Relaxed structures from a DFT study of O on C's site at the coherent twin boundary on (111) in SiC (F-43m)

They can include metastable forms and reference structures, such as a clean host or a free molecule. Learned potentials proposed many of the starting structures, and made any amorphous part.

A guest at one site (C167OSi168), relaxed in r2SCAN:
336
Lattice="9.2414 -5.3355 0 0 10.671 0 0 0 35.2273" pbc="T T T"
C 7.701 -2.681 1.877
C 3.081 -0.012 1.876
C 6.163 -0.013 1.877
C 1.541 2.655 1.876
C 4.622 2.655 1.877
C 7.702 2.655 1.875
C 0.001 5.321 1.876
C 3.08 5.321 1.876
C 6.16 5.323 1.877
C 1.541 7.99 1.875
C 4.62 7.991 1.875
C 0 10.659 1.876
Si 4.622 -0.902 2.502
Si 7.703 -0.904 2.505
Si 0 1.766 2.503
Si 3.081 1.766 2.503
Si 6.163 1.766 2.502
Si 1.541 4.432 2.505
Si 4.62 4.432 2.505
Si 7.701 4.433 2.502
Si 0.001 7.099 2.502
Si 3.081 7.099 2.502
Si 6.159 7.102 2.502
Si 1.541 9.769 2.501
C 4.623 -0.905 4.389
C 7.704 -0.908 4.395
C 0 1.763 4.391
C 3.081 1.763 4.391
C 6.165 1.764 4.389
C 1.541 4.428 4.394
C 4.619 4.428 4.395
C 7.7 4.431 4.389
C 0 7.094 4.388
C 3.081 7.094 4.388
C 6.158 7.099 4.389
C 1.541 9.764 4.388
Si 6.162 -1.795 5.019
Si 1.541 0.873 5.013
Si 4.626 0.875 5.012
Si 7.702 0.87 5.019
Si 0.003 3.538 5.025
Si 3.078 3.538 5.025
Si 6.161 3.541 5.019
Si 1.541 6.206 5.018
Si 4.62 6.206 5.019
Si 7.697 6.211 5.012
Si -0.001 8.871 5.009
Si 3.082 8.871 5.009
C 6.163 -1.796 6.907
C 1.541 0.863 6.902
C 4.627 0.876 6.894
C 7.701 0.866 6.907
C 0.006 3.534 6.919
C 3.075 3.534 6.919
C 6.16 3.54 6.907
C 9.238 3.529 6.891
C 1.541 6.204 6.905
C 4.622 6.201 6.907
C 7.695 6.211 6.894
C 3.085 8.864 6.891
Si 7.702 -2.685 7.544
Si 3.098 -0.03 7.504
Si 6.158 -0.017 7.543
Si 7.697 2.644 7.534
Si 4.621 2.65 7.544
Si 0.001 5.317 7.545
Si 3.08 5.317 7.545
Si 6.165 5.319 7.543
Si 9.225 5.305 7.504
Si 1.541 7.983 7.529
Si 4.626 7.979 7.534
Si 1.541 2.636 7.556
C 7.704 -2.68 9.437
C 3.107 -0.045 9.377
C 6.146 -0.012 9.441
C 7.691 2.64 9.423
C 4.618 2.656 9.437
C 0.001 5.317 9.437
C 3.08 5.317 9.437
C 6.177 5.324 9.441
C 9.215 5.29 9.377
C 1.541 7.984 9.422
C 4.631 7.975 9.423
C 1.541 2.597 9.489
Si 1.541 0.758 9.924
Si 9.227 3.521 10.038
Si 3.096 8.857 10.038
Si 7.727 -4.453 10.071
Si 6.16 -1.79 10.063
Si 9.239 -1.793 10.077
Si 4.596 0.882 10.071
Si 7.688 0.87 10.064
Si 3.084 3.542 10.077
Si 6.163 3.546 10.063
Si 1.541 6.211 10.063
Si 4.634 6.205 10.064
O 1.542 0.35 11.557
C 6.154 -1.765 11.948
C 9.225 -1.706 11.95
C 7.655 0.895 11.95
C 9.214 3.507 11.929
C 3.097 3.629 11.95
C 6.168 3.571 11.948
C 1.541 6.241 11.949
C 4.667 6.231 11.95
C 3.109 8.842 11.929
C 7.813 -4.418 11.965
C 4.51 0.917 11.965
Si 1.541 9.627 12.501
Si 6.215 -3.54 12.58
Si 4.599 -0.876 12.576
Si 7.678 -0.869 12.581
Si 6.108 1.795 12.581
Si 9.212 1.757 12.574
Si 1.541 4.479 12.577
Si 4.644 4.467 12.581
Si 7.723 4.46 12.576
Si 3.111 7.093 12.574
Si 0.123 1.921 12.679
Si 2.958 1.92 12.678
C 1.541 -0.845 14.385
C 6.169 -3.539 14.467
C 9.23 -3.521 14.535
C 4.616 -0.874 14.462
C 7.694 -0.87 14.47
C 3.092 1.814 14.535
C 6.153 1.796 14.467
C 9.237 1.79 14.459
C 1.541 4.461 14.47
C 4.628 4.466 14.47
C 7.707 4.462 14.462
C 3.085 7.126 14.459
Si 9.24 -5.31 15.085
Si 4.624 -2.652 15.089
Si 7.691 -2.642 15.116
Si 3.082 0.025 15.085
Si 6.155 0.019 15.095
Si 9.239 0.015 15.097
Si 1.54 2.691 15.134
Si 4.631 2.693 15.116
Si 7.699 2.683 15.089
Si 3.083 5.35 15.097
Si 6.168 5.354 15.095
Si 1.54 8.024 15.064
C 4.621 -2.65 16.978
C 7.695 -2.641 17
C 0.006 0.017 16.974
C 3.075 0.017 16.974
C 6.156 0.02 16.982
C 9.24 0.02 16.983
C 1.54 2.696 17.011
C 4.627 2.695 17
C 7.701 2.686 16.978
C 3.082 5.355 16.983
C 6.166 5.355 16.982
C 1.54 8.03 16.959
Si 7.705 -4.425 17.608
Si 3.08 -1.759 17.602
Si 6.156 -1.757 17.617
Si 9.238 -1.755 17.623
Si 1.54 0.909 17.611
Si 4.618 0.91 17.608
Si 7.698 0.908 17.608
Si 3.084 3.58 17.623
Si 6.166 3.579 17.617
Si 1.54 6.247 17.6
Si 4.624 6.244 17.608
Si 0.001 8.912 17.602
C 7.704 -4.43 19.497
C 3.079 -1.763 19.492
C 6.157 -1.76 19.502
C 9.239 -1.759 19.506
C 1.54 0.905 19.498
C 4.618 0.905 19.497
C 7.7 0.906 19.496
C 3.083 3.577 19.506
C 6.165 3.575 19.502
C 1.54 6.245 19.49
C 4.623 6.241 19.496
C 0.001 8.908 19.492
Si 6.162 -3.541 20.124
Si 1.54 -0.874 20.122
Si 4.618 -0.873 20.125
Si 7.699 -0.872 20.128
Si 0.001 1.795 20.126
Si 3.08 1.795 20.126
Si 6.16 1.795 20.124
Si 1.54 4.465 20.126
Si 4.624 4.464 20.128
Si 7.704 4.463 20.125
Si 0 7.13 20.121
Si 3.081 7.13 20.121
C 6.162 -3.544 22.012
C 1.54 -0.877 22.01
C 4.619 -0.876 22.012
C 7.7 -0.875 22.014
C 0.001 1.792 22.013
C 3.08 1.792 22.013
C 6.16 1.791 22.012
C 1.54 4.462 22.013
C 4.622 4.46 22.014
C 7.703 4.459 22.012
C 0 7.127 22.009
C 3.081 7.127 22.009
Si 4.621 -2.656 22.637
Si 7.701 -2.655 22.639
Si 0.001 0.012 22.639
Si 3.08 0.012 22.639
Si 6.16 0.013 22.639
Si 1.54 2.681 22.639
Si 4.621 2.68 22.639
Si 7.701 2.68 22.637
Si 0 5.349 22.639
Si 3.081 5.349 22.639
Si 6.163 5.348 22.639
Si 1.54 8.015 22.637
C 4.621 -2.659 24.524
C 7.701 -2.659 24.525
C 0.001 0.009 24.525
C 3.08 0.009 24.525
C 6.16 0.009 24.526
C 1.54 2.677 24.525
C 4.621 2.677 24.525
C 7.701 2.676 24.524
C 0 5.345 24.525
C 3.081 5.345 24.525
C 6.162 5.345 24.526
C 1.54 8.012 24.524
Si 7.702 -4.438 25.157
Si 3.081 -1.77 25.156
Si 6.161 -1.77 25.157
Si 1.54 0.898 25.157
Si 4.62 0.898 25.157
Si 7.701 0.898 25.157
Si 0 3.566 25.157
Si 3.081 3.566 25.157
Si 6.161 3.565 25.157
Si 1.54 6.233 25.157
Si 4.621 6.233 25.157
Si 0 8.901 25.156
C 7.702 -4.442 27.049
C 3.081 -1.774 27.049
C 6.161 -1.774 27.049
C 1.54 0.894 27.049
C 4.621 0.894 27.049
C 7.701 0.894 27.049
C 0 3.562 27.049
C 3.081 3.562 27.049
C 6.161 3.561 27.049
C 1.54 6.229 27.049
C 4.621 6.229 27.049
C 0 8.897 27.049
Si 4.621 -2.664 27.674
Si 7.701 -2.664 27.674
Si 0 0.004 27.674
Si 3.081 0.004 27.674
Si 6.161 0.004 27.674
Si 1.54 2.672 27.674
Si 4.621 2.672 27.674
Si 7.701 2.672 27.674
Si 0 5.339 27.674
Si 3.081 5.339 27.674
Si 6.161 5.339 27.674
Si 1.54 8.007 27.674
C 4.621 -2.668 29.561
C 7.701 -2.668 29.561
C 0 0 29.561
C 3.081 0 29.561
C 6.161 0 29.561
C 1.54 2.668 29.561
C 4.621 2.668 29.561
C 7.701 2.668 29.561
C 0 5.336 29.561
C 3.081 5.336 29.561
C 6.161 5.336 29.561
C 1.54 8.003 29.561
Si 6.161 -3.558 30.188
Si 1.541 -0.89 30.188
Si 4.621 -0.89 30.188
Si 7.701 -0.89 30.188
Si 0 1.778 30.188
Si 3.081 1.778 30.188
Si 6.161 1.778 30.188
Si 1.541 4.446 30.188
Si 4.621 4.446 30.188
Si 7.701 4.446 30.188
Si 0 7.113 30.188
Si 3.081 7.113 30.188
C 4.621 -0.893 32.075
C 7.701 -0.894 32.075
C 0 1.774 32.075
C 3.081 1.774 32.075
C 6.161 1.774 32.075
C 1.541 4.442 32.075
C 4.621 4.442 32.075
C 7.701 4.442 32.075
C 0 7.11 32.075
C 3.081 7.11 32.075
C 6.161 7.11 32.075
C 1.541 9.778 32.075
Si 6.161 -1.783 32.702
Si 1.541 0.884 32.702
Si 4.621 0.884 32.702
Si 7.702 0.884 32.702
Si 0 3.552 32.702
Si 3.081 3.552 32.702
Si 6.161 3.552 32.702
Si 1.541 6.22 32.702
Si 4.621 6.22 32.702
Si 7.701 6.22 32.702
Si 0 8.888 32.702
Si 3.081 8.888 32.702
C 6.161 -1.787 34.589
C 1.541 0.881 34.589
C 4.622 0.881 34.59
C 7.702 0.881 34.589
C 0 3.548 34.589
C 3.081 3.548 34.589
C 6.161 3.549 34.589
C 1.541 6.216 34.589
C 4.621 6.216 34.589
C 7.701 6.216 34.59
C 0.001 8.884 34.589
C 3.081 8.884 34.589
Si 7.701 -2.677 35.217
Si 3.081 -0.009 35.216
Si 6.162 -0.009 35.217
Si 1.541 2.659 35.216
Si 4.621 2.659 35.217
Si 7.702 2.659 35.216
Si 0.001 5.326 35.216
Si 3.081 5.326 35.216
Si 6.16 5.326 35.217
Si 1.541 7.994 35.216
Si 4.621 7.994 35.216
Si 0 10.662 35.216

A guest at one site (C167OSi168), relaxed in r2SCAN:
336
Lattice="9.2414 -5.3355 0 0 10.671 0 0 0 35.2273" pbc="T T T"
C 4.629 -2.672 1.881
C 7.709 -2.672 1.882
C 0.008 -0.004 1.881
C 3.089 -0.004 1.881
C 6.169 -0.005 1.881
C 1.548 2.663 1.881
C 4.629 2.663 1.88
C 7.709 2.664 1.881
C 0.008 5.332 1.882
C 3.088 5.331 1.881
C 6.169 5.331 1.882
C 1.548 7.999 1.88
Si 6.17 -3.562 2.508
Si 1.548 -0.894 2.507
Si 4.629 -0.894 2.507
Si 7.71 -0.894 2.508
Si 0.008 1.774 2.508
Si 3.089 1.774 2.507
Si 6.169 1.774 2.507
Si 1.548 4.442 2.508
Si 4.628 4.441 2.508
Si 7.709 4.442 2.508
Si 0.009 7.111 2.508
Si 3.089 7.109 2.507
C 6.172 -3.564 4.398
C 1.55 -0.895 4.396
C 4.632 -0.895 4.396
C 7.713 -0.895 4.398
C 0.01 1.773 4.398
C 3.091 1.773 4.396
C 6.171 1.773 4.395
C 1.55 4.441 4.398
C 4.629 4.439 4.397
C 7.711 4.441 4.398
C 0.011 7.11 4.397
C 3.09 7.108 4.395
Si 7.713 -4.452 5.026
Si 3.091 -1.786 5.02
Si 6.172 -1.785 5.023
Si 1.551 0.883 5.019
Si 4.632 0.884 5.02
Si 7.712 0.885 5.021
Si 0.011 3.551 5.026
Si 3.089 3.55 5.025
Si 6.171 3.551 5.023
Si 1.551 6.22 5.023
Si 4.63 6.218 5.021
Si 0.011 8.889 5.025
C 7.716 -4.454 6.918
C 6.174 -1.786 6.911
C 1.555 0.881 6.91
C 4.635 0.883 6.908
C 7.714 0.885 6.907
C 0.014 3.548 6.918
C 3.089 3.548 6.917
C 6.172 3.55 6.91
C 1.552 6.219 6.91
C 4.631 6.216 6.907
C 0.012 8.89 6.917
C 3.093 8.884 6.908
Si 7.712 -2.674 7.549
Si 0.018 -0.003 7.547
Si 3.099 -0.011 7.531
Si 6.177 -0.006 7.54
Si 1.552 2.655 7.547
Si 4.634 2.661 7.544
Si 7.712 2.662 7.544
Si 0.011 5.331 7.544
Si 3.091 5.329 7.544
Si 6.17 5.328 7.544
Si 1.552 7.996 7.544
Si 4.634 7.993 7.54
C 7.712 -2.674 9.441
C 3.104 -0.014 9.429
C 6.178 -0.004 9.43
C 4.633 2.661 9.435
C 7.714 2.665 9.436
C 0.01 5.33 9.432
C 3.089 5.326 9.436
C 6.172 5.33 9.433
C 1.552 7.996 9.436
C 4.633 7.991 9.43
C 0.03 0.002 9.463
C 1.554 2.641 9.464
Si 1.582 0.865 10.009
Si 6.165 -1.78 10.063
Si 4.646 0.882 10.056
Si 7.713 0.885 10.069
Si 0.009 3.556 10.064
Si 3.093 3.552 10.061
Si 6.174 3.556 10.066
Si 1.548 6.214 10.066
Si 4.63 6.217 10.069
Si 7.707 6.218 10.065
Si 0.01 8.885 10.061
Si 3.099 8.875 10.056
O 1.776 0.753 11.841
C 3.093 -1.785 11.94
C 6.148 -1.772 11.937
C 4.632 0.883 11.94
C 3.066 3.528 11.943
C 0.006 3.608 11.928
C 6.16 3.557 11.948
C 1.54 6.225 11.947
C 7.662 6.194 11.929
C 0.016 8.919 11.943
C 7.701 0.902 11.951
C 4.609 6.219 11.951
Si 6.16 -3.541 12.596
Si 4.629 -0.893 12.575
Si 7.686 -0.897 12.596
Si 3.157 1.79 12.584
Si 6.168 1.787 12.582
Si 1.54 4.449 12.576
Si 4.621 4.44 12.583
Si 7.699 4.445 12.576
Si 0.005 7.118 12.584
Si 3.077 7.104 12.582
Si 1.569 9.706 12.585
Si 8.824 -3.314 12.752
C 1.538 -0.866 14.434
C 3.059 1.768 14.433
C 9.239 -3.556 14.52
C 4.617 -0.887 14.462
C 7.693 -0.866 14.476
C 6.152 1.785 14.462
C 9.236 1.787 14.461
C 1.532 4.446 14.46
C 4.61 4.446 14.461
C 7.698 4.453 14.46
C 3.071 7.119 14.462
C 6.136 7.11 14.476
Si 9.238 -5.33 15.098
Si 7.676 -2.653 15.08
Si 3.077 0.002 15.092
Si 6.157 0.011 15.101
Si 9.231 0.01 15.097
Si 1.534 2.668 15.097
Si 4.614 2.672 15.079
Si 7.694 2.67 15.093
Si 3.074 5.34 15.093
Si 6.148 5.34 15.097
Si 1.533 8.008 15.078
Si 4.609 8.002 15.101
C 4.61 -2.66 16.982
C 7.684 -2.658 16.983
C 3.071 0.006 16.972
C 6.149 0.006 16.982
C 9.236 0.006 16.979
C 1.535 2.674 16.977
C 4.606 2.669 16.968
C 7.693 2.671 16.976
C 3.073 5.341 16.976
C 6.153 5.337 16.978
C 9.233 5.337 16.977
C 1.532 8.015 16.968
Si 7.691 -4.439 17.604
Si 3.073 -1.772 17.606
Si 6.149 -1.771 17.613
Si 9.23 -1.773 17.604
Si 1.53 0.895 17.599
Si 4.611 0.892 17.606
Si 7.693 0.892 17.603
Si 3.07 3.564 17.606
Si 6.153 3.561 17.603
Si 9.23 3.562 17.606
Si 1.533 6.23 17.603
Si 4.614 6.23 17.603
C 7.694 -4.442 19.492
C 3.072 -1.773 19.492
C 6.151 -1.773 19.498
C 9.235 -1.774 19.492
C 1.533 0.894 19.49
C 4.612 0.894 19.492
C 7.694 0.893 19.492
C 3.074 3.562 19.492
C 6.152 3.559 19.49
C 9.234 3.56 19.492
C 1.534 6.231 19.49
C 4.614 6.229 19.492
Si 6.155 -3.552 20.12
Si 9.234 -3.552 20.119
Si 1.532 -0.885 20.12
Si 4.612 -0.884 20.12
Si 7.694 -0.886 20.12
Si 3.073 1.783 20.119
Si 6.153 1.782 20.119
Si 9.235 1.783 20.119
Si 1.533 4.451 20.117
Si 4.614 4.45 20.12
Si 7.694 4.45 20.117
Si 3.074 7.119 20.119
C 6.155 -3.554 22.009
C 9.236 -3.554 22.008
C 1.534 -0.886 22.008
C 4.614 -0.885 22.009
C 7.696 -0.886 22.009
C 3.074 1.782 22.008
C 6.155 1.781 22.008
C 9.236 1.782 22.008
C 4.616 4.449 22.008
C 7.695 4.449 22.007
C 1.535 4.45 22.007
C 3.075 7.118 22.008
Si 9.236 -5.332 22.634
Si 4.616 -2.664 22.635
Si 7.696 -2.665 22.634
Si 3.074 0.004 22.635
Si 6.156 0.003 22.635
Si 9.236 0.003 22.634
Si 1.535 2.671 22.634
Si 4.615 2.671 22.634
Si 7.696 2.67 22.634
Si 3.076 5.339 22.634
Si 6.156 5.338 22.634
Si 1.535 8.007 22.634
C 9.238 -5.333 24.522
C 4.617 -2.666 24.523
C 7.698 -2.666 24.523
C 3.077 0.002 24.523
C 6.157 0.002 24.523
C 9.238 0.002 24.523
C 1.537 2.67 24.522
C 4.617 2.67 24.522
C 7.698 2.67 24.522
C 3.077 5.338 24.522
C 6.158 5.337 24.523
C 1.537 8.005 24.522
Si 7.698 -4.444 25.154
Si 3.077 -1.777 25.154
Si 6.158 -1.777 25.154
Si 9.238 -1.777 25.154
Si 1.537 0.891 25.154
Si 4.618 0.891 25.154
Si 7.698 0.891 25.154
Si 3.077 3.559 25.154
Si 6.158 3.559 25.154
Si 9.238 3.559 25.154
Si 1.537 6.227 25.154
Si 4.618 6.227 25.154
C 7.7 -4.446 27.048
C 3.079 -1.778 27.048
C 6.16 -1.778 27.048
C 9.24 -1.778 27.048
C 1.539 0.89 27.048
C 4.62 0.89 27.048
C 7.7 0.89 27.048
C 3.079 3.558 27.048
C 6.16 3.558 27.048
C 9.24 3.558 27.048
C 1.539 6.226 27.048
C 4.62 6.225 27.048
Si 4.62 -2.667 27.673
Si 7.701 -2.667 27.673
Si -0.001 0.001 27.673
Si 3.08 0.001 27.673
Si 6.16 0.001 27.673
Si 1.54 2.668 27.673
Si 4.62 2.668 27.673
Si 7.701 2.668 27.673
Si -0.001 5.336 27.673
Si 3.08 5.336 27.673
Si 6.16 5.336 27.673
Si 1.54 8.004 27.673
C 4.622 -2.668 29.561
C 7.702 -2.668 29.561
C 0.001 -0.001 29.561
C 3.082 -0.001 29.561
C 6.162 -0.001 29.561
C 1.541 2.667 29.561
C 4.622 2.667 29.561
C 7.702 2.667 29.561
C 0.001 5.335 29.561
C 3.082 5.335 29.561
C 6.162 5.335 29.561
C 1.542 8.003 29.561
Si 6.163 -3.558 30.188
Si 1.542 -0.89 30.188
Si 4.622 -0.89 30.188
Si 7.703 -0.89 30.188
Si 0.002 1.778 30.188
Si 3.082 1.778 30.188
Si 6.163 1.778 30.188
Si 1.542 4.446 30.188
Si 4.622 4.446 30.188
Si 7.703 4.446 30.188
Si 0.002 7.113 30.188
Si 3.082 7.113 30.188
C 6.164 -3.559 32.077
C 1.544 -0.891 32.077
C 4.624 -0.891 32.077
C 7.705 -0.891 32.077
C 0.003 1.777 32.077
C 3.084 1.777 32.077
C 6.164 1.777 32.077
C 1.544 4.444 32.077
C 4.624 4.444 32.077
C 7.705 4.445 32.077
C 0.004 7.112 32.077
C 3.084 7.112 32.077
Si 7.705 -4.448 32.704
Si 3.084 -1.781 32.704
Si 6.165 -1.781 32.704
Si 1.544 0.887 32.704
Si 4.625 0.887 32.704
Si 7.705 0.887 32.704
Si 0.004 3.555 32.704
Si 3.084 3.555 32.704
Si 6.165 3.555 32.704
Si 1.544 6.223 32.704
Si 4.625 6.223 32.704
Si 0.004 8.891 32.704
C 7.707 -4.449 34.593
C 3.086 -1.782 34.593
C 6.167 -1.782 34.593
C 1.546 0.886 34.593
C 4.627 0.886 34.593
C 7.707 0.886 34.593
C 0.006 3.554 34.593
C 3.086 3.554 34.593
C 6.167 3.554 34.593
C 1.546 6.222 34.593
C 4.626 6.221 34.593
C 0.006 8.89 34.593
Si 4.627 -2.671 35.219
Si 7.707 -2.671 35.22
Si 0.006 -0.003 35.219
Si 3.087 -0.003 35.219
Si 6.167 -0.003 35.219
Si 1.546 2.665 35.219
Si 4.627 2.664 35.219
Si 7.707 2.665 35.219
Si 0.006 5.332 35.22
Si 3.086 5.332 35.219
Si 6.167 5.332 35.22
Si 1.546 8 35.219
